Relaxed structures from a DFT study of these cases:
- an O vacancy with added F near the interface of orthorhombic Hf0.5Zr0.5O2(100) on amorphous SiO2
- an O vacancy near the interface of orthorhombic Hf0.5Zr0.5O2(100) on amorphous SiO2

They can include metastable forms and reference structures, such as a clean host or a free molecule. Learned potentials proposed many of the starting structures, and made any amorphous part.

A periodic cell (FHf25O174Si37Zr25, net moment 1 μB), relaxed in HSE06:
262
Lattice="11.3069 0 0 0.0483 11.343 0 0 0 25.8547" pbc="T T T"
O 8.644 5.924 0.001
O 9.683 8.012 0.042
O 11.205 10.28 0.05
O 6.726 1.103 0.157
O 9.288 1.908 0.263
O 2.849 6.022 0.263
O 4.945 7.678 0.317
O 7.266 8.871 0.312
O 4.87 4.151 0.446
O 0.329 6.795 0.354
O 2.452 10.945 0.402
Zr 2.418 1.857 0.968
Zr 9.107 4.148 0.98
Hf 1.073 4.973 0.963
Hf 3.559 9.327 1.116
Zr 11.301 8.624 1.211
Zr 6.835 10.742 1.279
Hf 10.453 0.634 1.437
Hf 5.907 2.811 1.397
Zr 4.653 5.854 1.352
Hf 8.238 7.418 1.439
O 4.243 1.624 1.8
O 8.786 10.771 1.755
O 10.903 3.702 1.851
O 6.601 6.212 1.898
O 1.855 8.476 1.919
O 2.021 3.438 2.446
O 5.345 10.106 2.421
O 0.936 1.112 2.464
O 7.699 3.344 2.463
O 8.901 5.629 2.607
O 9.931 7.947 2.583
O 3.252 5.613 2.737
O 4.147 7.954 2.706
O 11.027 10.26 2.692
O 6.48 1.048 2.75
O 5.307 4.053 3.031
O 0.723 6.14 2.955
O 7.511 8.68 3.008
O 3.026 10.75 3.032
O 9.795 1.641 3.112
Zr 4.603 0.521 3.629
Zr 0.266 2.864 3.628
Zr 2.424 7.339 3.649
Zr 7.072 5.134 3.68
Zr 9.276 9.71 3.74
Hf 7.957 1.83 4.037
Hf 10.323 6.314 4.034
Hf 5.664 8.605 3.986
Hf 1.26 10.898 3.987
Hf 3.438 4.091 4.055
O 3.517 1.999 4.474
O 10.356 4.257 4.533
O 5.846 6.551 4.496
O 1.26 8.817 4.519
O 8.11 11.119 4.537
O 0.522 1.298 5.033
O 5.076 10.359 5.039
O 7.311 3.577 5.081
O 9.587 8.113 5.072
O 1.694 3.56 5.243
O 2.76 5.833 5.161
O 8.492 5.84 5.232
O 6.207 1.308 5.347
O 3.965 8.09 5.287
O 10.729 10.396 5.276
O 4.7 4.278 5.729
O 0.203 6.55 5.728
O 6.979 8.841 5.689
O 2.488 11.104 5.714
O 9.187 2.043 5.759
Zr 2.32 1.808 6.294
Zr 9.121 4.098 6.311
Zr 4.588 6.361 6.304
Zr 0.087 8.648 6.281
Zr 6.866 10.903 6.298
Hf 10.374 0.649 6.618
Hf 8.136 7.442 6.602
Hf 3.659 9.694 6.621
Hf 5.871 2.893 6.678
Hf 1.378 5.149 6.675
O 6.442 6.257 7.122
O 1.935 8.582 7.141
O 4.145 1.764 7.194
O 10.957 4 7.177
O 8.687 10.86 7.184
O 0.835 1.151 7.599
O 7.641 3.452 7.729
O 3.163 5.675 7.713
O 9.908 7.974 7.653
O 5.417 10.253 7.659
O 8.789 5.708 7.846
O 11.042 10.236 7.825
O 2 3.412 7.942
O 4.283 7.999 7.875
O 6.529 1.181 7.99
O 0.774 6.287 8.35
O 7.539 8.591 8.327
O 9.784 1.78 8.421
O 5.261 3.98 8.426
O 3.079 10.847 8.367
Zr 6.96 5.237 8.92
Zr 2.515 7.448 8.889
Zr 9.237 9.756 8.889
Zr 4.752 0.654 8.966
Zr 0.189 2.905 8.952
Hf 1.229 10.844 9.145
Hf 10.224 6.441 9.188
Hf 5.724 8.72 9.288
Hf 7.947 1.947 9.356
Hf 3.439 4.059 9.354
O 1.225 8.79 9.648
O 5.722 6.627 9.685
O 10.328 4.376 9.824
O 3.546 1.988 9.987
O 8.312 11.298 9.969
O 0.637 1.238 10.108
O 9.625 8.182 10.241
O 5.174 10.48 10.245
O 2.752 5.846 10.267
O 7.323 3.726 10.413
O 8.434 5.999 10.399
O 10.729 10.4 10.359
O 3.916 8.21 10.532
O 6.211 1.471 10.64
O 1.618 3.567 10.622
O 7.049 8.981 10.936
O 11.328 6.574 11.018
O 9.181 2.235 11.14
O 4.687 4.321 11.053
O 2.272 10.87 11.092
Zr 0.149 8.689 11.447
Zr 2.18 1.581 11.502
Zr 9.06 4.302 11.489
Zr 4.486 6.416 11.45
Hf 10.013 0.438 11.666
Zr 6.773 10.982 11.673
Hf 8.267 7.591 11.844
Hf 1.255 5.295 11.86
Hf 5.918 3.053 12.123
O 6.418 6.417 12.146
Hf 3.381 9.522 12.239
O 1.849 8.249 12.253
O 10.878 4.023 12.519
O 0.279 1.515 12.615
O 8.483 11.147 12.59
O 3.04 5.824 12.839
O 3.486 1.002 12.916
O 9.922 8.224 12.906
O 11.009 10.36 12.931
O 8.799 5.835 12.975
O 5.188 10.391 13.024
O 6.086 1.271 13.154
O 1.907 3.307 13.248
O 7.468 3.84 13.224
O 4.643 7.762 13.16
Si 0.295 2.904 13.416
O 7.316 8.324 13.531
O 4.538 3.423 13.57
Si 6.132 7.278 13.56
Si 4.783 0.48 13.742
O 0.836 5.876 13.781
Si 10.397 9.323 14.031
Si 7.828 5.191 14.128
O 2.768 9.877 14.106
Si 2.315 6.135 14.327
Si 3.17 3.51 14.376
O 6.505 6.056 14.601
O 0.387 8.772 14.807
O 11.08 2.728 14.885
Si 1.963 8.961 15.14
O 2.907 4.882 15.179
O 2.592 7.461 15.179
O 9.309 9.686 15.171
O 4.669 0.548 15.365
O 2.814 2.318 15.421
O 8.725 5.037 15.456
O 0.479 0.393 16.043
Si 11.115 1.838 16.231
Si 4.018 1.711 16.306
O 5.042 2.965 16.429
O 9.59 7.421 16.402
O 9.565 1.615 16.626
O 1.959 9.632 16.633
Si 9.348 5.867 16.708
Si 9.387 9.013 16.666
O 10.72 5.139 17.15
O 7.481 3.089 17.221
Si 0.735 10.55 17.151
O 0.532 2.754 17.348
O 10.688 9.681 17.369
O 8.088 9.25 17.602
Si 5.975 3.413 17.652
O 3.574 1.321 17.817
Si 8.702 2.251 17.826
O 5.856 4.977 18.009
O 8.377 5.756 17.987
Si 11.043 3.912 18.152
O 6.554 7.433 18.411
O 1.052 11.315 18.545
O 8.074 1.101 18.723
O 9.668 3.229 18.685
Si 6.98 5.872 18.745
O 5.533 2.568 18.955
Si 7.373 8.862 19.05
Si 4.181 1.744 19.279
O 0.613 4.386 19.387
O 5.664 8.942 19.475
O 1.338 6.921 19.756
F 8.37 7.951 19.924
O 7.617 10.24 19.916
O 10.11 11.232 19.893
Si 8.497 0.179 19.966
Si 0.363 10.95 19.964
O 4.562 0.401 20.072
O 0.594 9.38 20.124
O 3.284 2.609 20.336
O 7.173 5.437 20.278
Si 1.165 5.457 20.421
O 3.127 8.748 20.5
Si 1.582 8.253 20.64
Si 4.706 8.769 20.821
O 2.621 5.04 20.929
O 0.956 0.434 21.181
O 5.054 4.293 21.171
O 8.258 0.979 21.33
Si 3.55 3.835 21.4
O 5.126 7.403 21.535
Si 6.54 4.701 21.572
Si 4.688 0.202 21.678
O 0.206 5.557 21.722
O 5.082 9.976 21.824
O 7.35 3.366 21.952
O 1.107 7.964 22.162
O 5.812 1.185 22.295
Si 7.314 1.797 22.305
O 3.287 0.492 22.381
Si 1.7 0.66 22.581
O 6.485 5.692 22.856
Si 0.473 6.651 22.888
O 3.367 3.612 23.001
Si 5.474 6.938 23.043
O 1.37 2.127 23.179
O 10.416 6.803 23.727
O 1.278 10.92 23.701
O 7.997 1.609 23.757
O 4.128 6.585 23.832
O 1.63 6.228 23.918
O 6.204 8.144 23.852
Si 2.495 2.847 24.14
Si 2.826 6.939 24.761
O 3.297 1.744 24.986
O 2.68 8.478 25.212
Si 7.896 1.977 25.29
Si 10.187 6.469 25.31
Si 5.886 8.68 25.325
Si 1.154 11.115 25.284
O 1.868 3.598 25.489
O 10.671 4.817 25.554
O 7.417 3.462 25.712
O 5.218 10.115 25.656
O 0.593 1.237 25.799
